Relaxed structures from a DFT study of Se on O's site at the I2 stacking fault on (0001) in ZnO (P63mc)

They can include metastable forms and reference structures, such as a clean host or a free molecule. Learned potentials proposed many of the starting structures, and made any amorphous part.

A guest at one site (O119SeZn120), relaxed in r2SCAN:
240
Lattice="9.7068 -5.6042 0 0 11.2085 0 -1.6178 -0.934 26.0828" pbc="T T T"
O 4.852 -2.801 1.952
O 8.091 -2.801 1.961
O 0 0 1.966
O 3.235 -0.002 1.961
O 6.471 0 1.955
O 1.616 2.803 1.961
O 4.854 2.803 1.952
O 8.087 2.803 1.962
O 0 5.603 1.952
O 3.236 5.604 1.955
O 6.471 5.602 1.962
O 1.62 8.408 1.961
Zn 6.468 -3.734 2.576
Zn 1.618 -0.934 2.591
Zn 4.856 -0.936 2.582
Zn 8.089 -0.93 2.583
Zn 0 1.869 2.591
Zn 3.239 1.87 2.576
Zn 6.468 1.866 2.583
Zn 1.617 4.674 2.582
Zn 4.85 4.668 2.583
Zn 8.089 4.67 2.59
Zn 0 7.469 2.576
Zn 3.239 7.471 2.583
O 6.465 -3.732 4.547
O 3.242 1.872 4.548
O 0 7.465 4.547
O 1.619 -0.935 4.569
O 4.86 -0.939 4.555
O 8.09 -0.926 4.555
O 0 1.87 4.569
O 6.464 1.864 4.555
O 1.617 4.678 4.555
O 4.847 4.665 4.555
O 8.088 4.669 4.568
O 3.243 7.469 4.555
Zn 4.853 -2.802 5.196
Zn 8.077 -2.795 5.168
Zn 0 0 5.19
Zn 3.248 0.006 5.169
Zn 6.471 0 5.194
Zn 1.63 2.81 5.169
Zn 4.854 2.802 5.196
Zn 8.088 2.788 5.168
Zn 0 5.604 5.196
Zn 3.236 5.604 5.194
Zn 6.459 5.611 5.168
Zn 1.619 8.392 5.168
O 8.064 -2.79 7.14
O 3.259 0.015 7.14
O 1.642 2.814 7.14
O 8.09 2.774 7.14
O 6.448 5.619 7.14
O 1.616 8.378 7.14
O 4.85 -2.8 7.169
O 0 0 7.179
O 6.471 0 7.166
O 4.857 2.804 7.17
O 0 5.6 7.169
O 3.236 5.604 7.166
Zn 1.658 -0.958 7.711
Zn 0 1.914 7.711
Zn 8.048 4.646 7.711
Zn 6.468 -3.735 7.804
Zn 4.856 -0.933 7.801
Zn 8.087 -0.932 7.801
Zn 3.239 1.87 7.805
Zn 6.471 1.865 7.801
Zn 1.62 4.672 7.801
Zn 4.851 4.671 7.801
Zn 0 7.468 7.804
Zn 3.236 7.469 7.801
O 1.676 -0.968 9.68
O 0 1.935 9.68
O 8.031 4.637 9.68
O 6.478 -3.74 9.782
O 4.856 -0.937 9.773
O 8.09 -0.931 9.773
O 3.23 1.864 9.782
O 6.468 1.867 9.773
O 1.617 4.673 9.773
O 4.851 4.667 9.773
O 0 7.479 9.782
O 3.239 7.471 9.773
Zn 0 0 10.031
Zn 4.855 -2.803 10.407
Zn 8.095 -2.801 10.416
Zn 3.234 -0.005 10.416
Zn 6.472 0 10.397
Zn 1.613 2.803 10.416
Zn 4.853 2.801 10.407
Zn 8.086 2.806 10.416
Zn 0 5.606 10.407
Zn 3.236 5.604 10.397
Zn 6.474 5.599 10.416
Zn 1.622 8.41 10.416
O 4.825 -2.785 12.392
O 8.025 -2.715 12.402
Se 0.001 0 12.383
O 3.344 0.012 12.402
O 6.472 0 12.377
O 8.046 2.703 12.401
O 4.883 2.819 12.392
O 1.683 2.89 12.402
O 0.001 5.57 12.392
O 3.236 5.604 12.377
O 6.364 5.616 12.402
O 1.662 8.307 12.402
Zn 3.205 -1.85 13.029
Zn 6.4 -1.825 13.047
Zn 8.088 0.85 13.047
Zn 4.927 0.975 13.047
Zn 0.001 3.7 13.029
Zn 3.308 3.78 13.047
Zn 6.503 3.754 13.029
Zn 1.62 6.454 13.047
Zn 4.781 6.579 13.047
Zn 7.805 -4.506 13.16
Zn 1.904 1.099 13.16
Zn 0 9.011 13.16
O 3.22 -1.859 15.016
O 6.443 -1.856 15.03
O 8.094 0.903 15.03
O 4.879 0.953 15.03
O 0.001 3.718 15.016
O 3.265 3.748 15.03
O 6.488 3.746 15.016
O 1.614 6.508 15.03
O 4.829 6.558 15.03
O 8.024 -4.632 15.118
O 1.684 0.972 15.118
O 0.001 9.266 15.118
Zn 6.405 -3.697 15.723
Zn 8.085 -0.966 15.658
Zn 1.605 -0.926 15.656
Zn 4.828 -0.913 15.658
Zn 0.001 1.853 15.656
Zn 3.303 1.907 15.724
Zn 6.503 1.88 15.658
Zn 1.624 4.638 15.658
Zn 4.88 4.691 15.658
Zn 8.103 4.678 15.656
Zn 0.001 7.396 15.724
Zn 3.206 7.484 15.658
O 1.616 -0.932 17.638
O 4.847 -0.927 17.635
O 8.087 -0.943 17.635
O 0.001 1.866 17.638
O 6.481 1.871 17.635
O 1.621 4.662 17.635
O 4.861 4.677 17.635
O 8.092 4.672 17.638
O 3.227 7.475 17.635
O 6.453 -3.725 17.682
O 3.255 1.88 17.682
O 0.001 7.451 17.682
Zn 8.086 -4.668 18.259
Zn 3.231 -1.865 18.266
Zn 6.463 -1.852 18.281
Zn 1.622 0.936 18.26
Zn 4.872 0.934 18.281
Zn 8.08 0.919 18.281
Zn 0.001 3.73 18.266
Zn 6.477 3.74 18.266
Zn 3.245 3.752 18.281
Zn 1.628 6.524 18.281
Zn 4.836 6.538 18.281
Zn 0 9.337 18.26
O 8.089 -4.669 20.238
O 3.236 -1.868 20.241
O 1.619 0.935 20.238
O 0 3.737 20.241
O 6.472 3.737 20.241
O 0 9.34 20.238
O 6.47 -1.863 20.252
O 4.86 0.934 20.252
O 8.086 0.93 20.252
O 3.239 3.742 20.252
O 1.622 6.535 20.252
O 4.849 6.538 20.252
Zn 6.472 -3.736 20.865
Zn 1.616 -0.932 20.864
Zn 4.85 -0.933 20.876
Zn 8.092 -0.937 20.877
Zn 0 1.866 20.864
Zn 3.236 1.868 20.865
Zn 6.474 1.873 20.877
Zn 1.616 4.667 20.876
Zn 4.859 4.671 20.877
Zn 8.092 4.672 20.865
Zn 0 7.474 20.865
Zn 3.235 7.476 20.877
O 6.472 -3.737 22.84
O 1.617 -0.933 22.839
O 4.852 -0.934 22.848
O 8.09 -0.934 22.849
O 0 1.867 22.839
O 3.235 1.868 22.841
O 6.473 1.871 22.849
O 1.617 4.669 22.848
O 4.856 4.671 22.849
O 8.09 4.671 22.84
O 0 7.474 22.84
O 3.236 7.474 22.849
Zn 8.089 -4.67 23.467
Zn 3.233 -1.865 23.47
Zn 6.47 -1.87 23.468
Zn 1.617 0.934 23.466
Zn 4.853 0.936 23.468
Zn 8.091 0.935 23.471
Zn 0.001 3.732 23.47
Zn 3.237 3.735 23.468
Zn 6.475 3.739 23.474
Zn 1.616 6.539 23.468
Zn 4.855 6.54 23.471
Zn 0 9.341 23.467
O 8.089 -4.671 25.442
O 3.234 -1.866 25.442
O 6.471 -1.87 25.441
O 1.617 0.934 25.441
O 4.855 0.935 25.441
O 8.09 0.936 25.445
O 0.001 3.734 25.443
O 3.237 3.737 25.441
O 6.473 3.738 25.447
O 1.616 6.539 25.441
O 4.855 6.538 25.445
O -0.001 9.342 25.442
Zn 6.473 -3.736 26.07
Zn -1.616 -0.933 26.074
Zn 1.617 -0.934 26.069
Zn 4.854 -0.934 26.065
Zn 8.089 -0.935 26.062
Zn -0.001 1.867 26.07
Zn 3.236 1.868 26.062
Zn 6.471 1.869 26.07
Zn 1.618 4.67 26.065
Zn 4.854 4.67 26.07
Zn 0.001 7.474 26.07
Zn 3.235 7.473 26.062

A guest at one site (O119SeZn120), relaxed in r2SCAN:
240
Lattice="9.7068 -5.6042 0 0 11.2085 0 -1.6178 -0.934 26.0828" pbc="T T T"
O 4.854 -2.8 1.967
O 8.091 -2.803 1.967
O 0.001 0 1.968
O 3.236 0.001 1.968
O 6.47 0 1.963
O 1.619 2.802 1.968
O 4.852 2.801 1.963
O 8.088 2.802 1.967
O 0.002 5.604 1.967
O 3.235 5.603 1.963
O 6.471 5.603 1.967
O 1.618 8.408 1.967
Zn 6.472 -3.736 2.589
Zn 1.619 -0.934 2.594
Zn 4.855 -0.934 2.594
Zn 8.089 -0.934 2.587
Zn 0.001 1.868 2.594
Zn 3.237 1.869 2.594
Zn 6.47 1.868 2.589
Zn 1.619 4.671 2.594
Zn 4.853 4.669 2.589
Zn 8.089 4.67 2.592
Zn 0 7.473 2.589
Zn 3.236 7.472 2.587
O 6.473 -3.736 4.561
O 1.619 -0.935 4.568
O 4.857 -0.935 4.568
O 8.09 -0.934 4.559
O 0 1.869 4.568
O 3.238 1.869 4.568
O 6.471 1.868 4.56
O 1.619 4.674 4.568
O 4.853 4.67 4.56
O 8.087 4.669 4.567
O 0.001 7.473 4.561
O 3.237 7.473 4.559
Zn 4.855 -2.807 5.188
Zn 8.086 -2.799 5.19
Zn -0.001 -0.001 5.187
Zn 3.239 -0.001 5.188
Zn 6.477 0.002 5.189
Zn 1.619 2.805 5.188
Zn 4.858 2.805 5.191
Zn 8.089 2.798 5.188
Zn -0.003 5.607 5.188
Zn 3.24 5.608 5.189
Zn 6.468 5.606 5.188
Zn 1.619 8.402 5.189
O 4.856 -2.812 7.161
O 8.082 -2.797 7.163
O -0.004 -0.003 7.163
O 3.242 -0.003 7.163
O 6.482 0.004 7.161
O 1.619 2.808 7.164
O 4.862 2.807 7.164
O 8.088 2.792 7.161
O -0.007 5.611 7.161
O 3.245 5.611 7.161
O 6.462 5.608 7.161
O 1.619 8.398 7.163
Zn 6.473 -3.738 7.804
Zn 1.619 -0.941 7.772
Zn 4.87 -0.943 7.766
Zn 8.092 -0.933 7.804
Zn -0.006 1.872 7.772
Zn 3.243 1.872 7.772
Zn 6.471 1.866 7.804
Zn 1.619 4.688 7.766
Zn 4.852 4.671 7.804
Zn 8.074 4.662 7.766
Zn -0.001 7.474 7.804
Zn 3.238 7.474 7.804
O 4.891 -0.955 9.735
O 1.619 -0.937 9.747
O -0.002 1.87 9.747
O 3.24 1.87 9.747
O 8.053 4.65 9.735
O 1.619 4.713 9.735
O 6.482 -3.743 9.778
O 8.101 -0.938 9.779
O 6.463 1.861 9.779
O 4.843 4.666 9.779
O -0.001 7.485 9.778
O 3.239 7.485 9.779
Zn -0.034 -0.02 10.308
Zn 3.272 -0.02 10.308
Zn 1.619 2.844 10.308
Zn 4.865 -2.805 10.409
Zn 8.097 -2.805 10.417
Zn 6.48 -0.007 10.409
Zn 4.848 2.799 10.417
Zn 8.08 2.8 10.409
Zn 0.004 5.615 10.409
Zn 3.234 5.615 10.409
Zn 6.465 5.597 10.409
Zn 1.619 8.414 10.417
O -0.054 -0.031 12.282
O 3.292 -0.031 12.282
O 1.619 2.866 12.282
O 4.863 -2.801 12.387
O 8.099 -2.807 12.4
O 6.476 -0.008 12.387
O 4.845 2.797 12.401
O 8.081 2.803 12.387
O 0.006 5.612 12.387
O 3.231 5.612 12.387
O 6.468 5.597 12.387
O 1.619 8.417 12.4
Zn 1.619 0.934 12.639
Zn 8.092 -4.679 13.026
Zn 3.244 -1.861 13.026
Zn 6.478 -1.871 13.03
Zn 4.852 0.925 13.027
Zn 8.09 0.935 13.009
Zn 0.01 3.74 13.027
Zn 3.227 3.739 13.027
Zn 6.466 3.733 13.03
Zn 1.619 6.546 13.03
Zn 4.854 6.539 13.009
Zn -0.006 9.347 13.026
O 7.983 -4.664 15.012
O 3.285 -1.963 15.012
O 6.447 -1.853 15.016
Se 1.619 0.935 14.983
O 4.961 0.94 15.012
O 8.09 0.934 14.988
O -0.058 3.826 15.012
O 3.295 3.826 15.012
O 6.497 3.751 15.016
O 1.618 6.51 15.016
O 4.854 6.539 14.988
O -0.048 9.245 15.012
Zn 6.401 -3.703 15.661
Zn 4.826 -0.917 15.652
Zn 8.026 -0.889 15.661
Zn 6.543 1.902 15.661
Zn 1.619 4.638 15.652
Zn 4.918 4.716 15.661
Zn 8.118 4.687 15.652
Zn -0.006 7.395 15.661
Zn 3.243 7.395 15.661
Zn 1.618 -1.263 15.761
Zn -0.285 2.033 15.761
Zn 3.522 2.033 15.761
O 6.459 -3.731 17.639
O 4.851 -0.932 17.635
O 8.079 -0.925 17.639
O 6.485 1.874 17.639
O 1.618 4.668 17.635
O 4.865 4.679 17.639
O 8.092 4.672 17.635
O -0.001 7.459 17.639
O 3.238 7.459 17.639
O 1.618 -0.998 17.712
O -0.055 1.901 17.712
O 3.292 1.901 17.712
Zn 1.618 0.934 18.187
Zn 8.056 -4.684 18.302
Zn 3.266 -1.89 18.302
Zn 6.469 -1.866 18.272
Zn 4.888 0.92 18.302
Zn 8.09 0.934 18.286
Zn 6.475 3.738 18.272
Zn -0.004 3.773 18.302
Zn 3.241 3.773 18.302
Zn 1.618 6.535 18.272
Zn 4.854 6.539 18.286
Zn -0.029 9.319 18.302
O 6.472 -1.868 20.247
O 1.618 0.934 20.194
O 6.471 3.736 20.247
O 1.618 6.539 20.247
O 8.078 -4.675 20.27
O 3.247 -1.875 20.27
O 4.865 0.929 20.27
O 8.09 0.935 20.256
O 0 3.749 20.27
O 3.237 3.749 20.27
O 4.854 6.539 20.257
O -0.01 9.334 20.27
Zn 1.618 -0.922 20.849
Zn 0.01 1.863 20.849
Zn 3.226 1.863 20.85
Zn 6.468 -3.73 20.888
Zn 4.86 -0.937 20.893
Zn 8.083 -0.932 20.888
Zn 6.476 1.874 20.888
Zn 1.618 4.677 20.893
Zn 4.861 4.672 20.888
Zn 8.084 4.667 20.893
Zn 0.003 7.466 20.888
Zn 3.234 7.466 20.888
O 1.618 -0.931 22.831
O 0.003 1.867 22.831
O 3.233 1.867 22.832
O 6.47 -3.734 22.859
O 4.855 -0.935 22.862
O 8.086 -0.933 22.859
O 6.473 1.871 22.859
O 1.618 4.672 22.862
O 4.857 4.671 22.859
O 8.088 4.67 22.863
O 0.002 7.47 22.859
O 3.235 7.47 22.859
Zn 8.095 -4.666 23.473
Zn 3.229 -1.865 23.472
Zn 6.471 -1.868 23.488
Zn 1.618 0.934 23.467
Zn 4.848 0.939 23.471
Zn 8.089 0.934 23.484
Zn -0.001 3.729 23.472
Zn 3.237 3.73 23.471
Zn 6.473 3.737 23.489
Zn 1.618 6.538 23.488
Zn 4.854 6.538 23.484
Zn 0.007 9.343 23.473
O 8.092 -4.669 25.448
O 3.233 -1.867 25.446
O 1.617 0.934 25.442
O 4.852 0.935 25.446
O 0 3.733 25.446
O 3.236 3.734 25.446
O 0.002 9.342 25.448
O 6.472 -1.868 25.459
O 8.089 0.934 25.456
O 6.472 3.737 25.459
O 1.618 6.539 25.459
O 4.854 6.538 25.456
Zn 3.237 -3.733 26.077
Zn 6.474 -3.738 26.077
Zn -1.615 -0.932 26.076
Zn 1.618 -0.932 26.077
Zn 4.851 -0.933 26.072
Zn 0.002 1.867 26.077
Zn 3.234 1.867 26.073
Zn 6.469 1.867 26.077
Zn -1.614 4.669 26.077
Zn 1.618 4.667 26.072
Zn 4.851 4.669 26.077
Zn 0 7.476 26.077

A guest at one site (O119SeZn120), relaxed in r2SCAN:
240
Lattice="9.7068 -5.6042 0 0 11.2085 0 -1.6178 -0.934 26.0828" pbc="T T T"
O 4.852 -2.813 1.949
O 8.081 -2.797 1.949
O -0.006 -0.004 1.94
O 6.477 -0.004 1.939
O 8.097 2.808 1.949
O -0.009 5.607 1.949
O 3.236 5.61 1.939
O 6.48 5.607 1.949
O 1.619 8.396 1.949
O 3.236 -0.005 1.958
O 1.615 2.804 1.958
O 4.857 2.804 1.958
Zn 6.471 -3.737 2.588
Zn 1.606 -0.943 2.56
Zn 4.866 -0.943 2.56
Zn 8.088 -0.934 2.591
Zn -0.013 1.861 2.56
Zn 3.236 1.868 2.571
Zn 6.485 1.861 2.56
Zn 1.617 4.685 2.56
Zn 4.855 4.684 2.56
Zn 8.09 4.67 2.592
Zn 0 7.472 2.588
Zn 3.236 7.47 2.591
O 1.594 -0.95 4.531
O 4.879 -0.95 4.531
O -0.025 1.853 4.531
O 6.497 1.853 4.531
O 1.618 4.699 4.531
O 4.854 4.699 4.531
O 6.472 -3.737 4.561
O 8.089 -0.934 4.565
O 3.236 1.867 4.558
O 8.091 4.67 4.565
O 0.001 7.472 4.561
O 3.236 7.471 4.565
Zn 3.236 -0.044 5.095
Zn 1.581 2.823 5.095
Zn 4.892 2.823 5.095
Zn 4.855 -2.806 5.194
Zn 8.086 -2.802 5.194
Zn 0.003 0 5.202
Zn 6.47 0 5.202
Zn 8.093 2.802 5.194
Zn -0.002 5.606 5.194
Zn 3.236 5.601 5.202
Zn 6.474 5.606 5.194
Zn 1.618 8.402 5.194
O 3.237 -0.062 7.06
O 1.566 2.832 7.06
O 4.908 2.832 7.06
O 4.849 -2.813 7.168
O 8.084 -2.793 7.168
O 0.024 0.012 7.182
O 6.449 0.012 7.182
O 8.096 2.811 7.168
O -0.01 5.603 7.168
O 3.237 5.577 7.182
O 6.484 5.603 7.168
O 1.625 8.396 7.168
Zn 3.237 1.867 7.43
Zn 6.472 -3.737 7.79
Zn 1.64 -0.941 7.807
Zn 4.834 -0.941 7.807
Zn 8.074 -0.926 7.798
Zn 0.007 1.888 7.807
Zn 6.467 1.888 7.807
Zn 1.603 4.654 7.807
Zn 4.87 4.654 7.807
Zn 8.106 4.678 7.798
Zn 0.001 7.471 7.79
Zn 3.237 7.453 7.798
O 6.472 -3.737 9.764
O 1.587 -1.038 9.788
O 4.887 -1.038 9.788
O 8.051 -0.913 9.778
O -0.104 1.891 9.788
Se 3.237 1.867 9.781
O 6.578 1.891 9.788
O 1.546 4.749 9.788
O 4.928 4.749 9.788
O 8.129 4.692 9.778
O 3.237 7.426 9.778
O 0.001 7.471 9.764
Zn 4.853 -2.891 10.432
Zn 8.015 -2.757 10.432
Zn 0.045 0.024 10.403
Zn 6.429 0.024 10.403
Zn 8.165 2.847 10.432
Zn -0.076 5.645 10.432
Zn 3.237 5.553 10.403
Zn 6.55 5.645 10.432
Zn 1.621 8.317 10.432
Zn 3.237 -0.328 10.564
Zn 1.336 2.965 10.564
Zn 5.138 2.965 10.565
O 4.849 -2.836 12.415
O 8.064 -2.782 12.415
O 0.023 0.012 12.393
O 6.451 0.012 12.394
O 8.116 2.822 12.415
O -0.03 5.615 12.415
O 3.237 5.578 12.394
O 6.503 5.615 12.415
O 1.624 8.373 12.415
O 3.237 -0.077 12.517
O 1.553 2.839 12.517
O 4.92 2.839 12.517
Zn 8.12 -4.651 13.039
Zn 6.439 -1.853 13.039
Zn 8.06 0.954 13.039
Zn 1.616 6.501 13.039
Zn 4.857 6.501 13.039
Zn 0.034 9.355 13.039
Zn 3.237 -1.951 13.116
Zn 1.631 0.94 13.054
Zn 4.842 0.94 13.055
Zn 3.237 3.721 13.055
Zn -0.07 3.776 13.116
Zn 6.543 3.776 13.116
O 8.099 -4.663 15.021
O 6.46 -1.865 15.021
O 1.618 0.933 15.041
O 4.854 0.933 15.041
O 8.08 0.941 15.021
O 3.236 3.735 15.041
O 1.616 6.525 15.021
O 4.856 6.525 15.021
O 0.012 9.343 15.021
O 3.236 -1.896 15.079
O -0.023 3.749 15.079
O 6.496 3.749 15.079
Zn 6.472 -3.737 15.645
Zn 0.001 7.472 15.645
Zn 1.623 -0.932 15.668
Zn 4.849 -0.933 15.668
Zn 8.06 -0.918 15.675
Zn 0.005 1.871 15.668
Zn 3.236 1.867 15.668
Zn 6.467 1.871 15.668
Zn 1.618 4.664 15.668
Zn 4.855 4.664 15.668
Zn 8.119 4.686 15.675
Zn 3.236 7.438 15.675
O 6.472 -3.737 17.623
O 1.619 -0.934 17.641
O 4.853 -0.935 17.642
O 8.081 -0.93 17.645
O 0.001 1.868 17.641
O 3.235 1.867 17.641
O 6.471 1.868 17.642
O 1.618 4.669 17.641
O 4.854 4.669 17.642
O 8.098 4.675 17.645
O 0 7.472 17.623
O 3.236 7.462 17.645
Zn 8.088 -4.665 18.265
Zn 3.235 -1.874 18.26
Zn 6.467 -1.873 18.265
Zn 1.618 0.933 18.267
Zn 4.853 0.933 18.266
Zn 8.091 0.939 18.264
Zn -0.004 3.738 18.26
Zn 3.235 3.735 18.266
Zn 6.476 3.738 18.26
Zn 1.612 6.536 18.265
Zn 4.86 6.536 18.264
Zn 0.005 9.336 18.265
O 8.089 -4.669 20.238
O 3.235 -1.869 20.235
O 6.47 -1.87 20.238
O 1.618 0.934 20.24
O 4.853 0.934 20.239
O 8.09 0.935 20.236
O -0.001 3.736 20.235
O 3.235 3.735 20.239
O 6.473 3.737 20.235
O 1.616 6.537 20.238
O 4.856 6.538 20.236
O 0.002 9.339 20.238
Zn 6.472 -3.737 20.865
Zn 1.619 -0.935 20.864
Zn 4.851 -0.935 20.862
Zn 8.089 -0.934 20.859
Zn 0 1.869 20.864
Zn 3.235 1.867 20.866
Zn 6.471 1.869 20.86
Zn 1.616 4.668 20.862
Zn 4.854 4.669 20.86
Zn 8.091 4.671 20.861
Zn 0 7.472 20.865
Zn 3.236 7.471 20.859
O 6.472 -3.738 22.836
O 1.618 -0.934 22.838
O 4.852 -0.934 22.836
O 8.09 -0.934 22.832
O 0 1.868 22.838
O 3.234 1.867 22.839
O 6.47 1.867 22.833
O 1.617 4.669 22.836
O 4.852 4.67 22.833
O 8.09 4.671 22.835
O -0.001 7.473 22.836
O 3.236 7.473 22.832
Zn 8.089 -4.67 23.463
Zn 3.235 -1.87 23.462
Zn 6.472 -1.868 23.456
Zn 1.617 0.934 23.466
Zn 4.854 0.934 23.462
Zn 8.088 0.933 23.459
Zn -0.002 3.736 23.462
Zn 3.236 3.736 23.462
Zn 6.471 3.736 23.455
Zn 1.618 6.538 23.456
Zn 4.852 6.537 23.459
Zn 0 9.34 23.463
O 8.088 -4.669 25.437
O 3.234 -1.87 25.436
O 6.473 -1.869 25.427
O 1.618 0.934 25.441
O 4.854 0.935 25.436
O 8.089 0.933 25.431
O -0.002 3.736 25.436
O 3.238 3.736 25.436
O 6.47 3.735 25.427
O 1.618 6.539 25.427
O 4.853 6.538 25.431
O 0.001 9.338 25.437
Zn 6.467 -3.734 26.059
Zn 1.618 -0.936 26.064
Zn 4.856 -0.936 26.051
Zn 8.085 -0.933 26.06
Zn -0.002 1.869 26.064
Zn 3.237 1.869 26.063
Zn 6.475 1.87 26.059
Zn 1.618 4.673 26.051
Zn 4.857 4.671 26.059
Zn 8.086 4.668 26.051
Zn 0 7.467 26.059
Zn 3.235 7.467 26.06
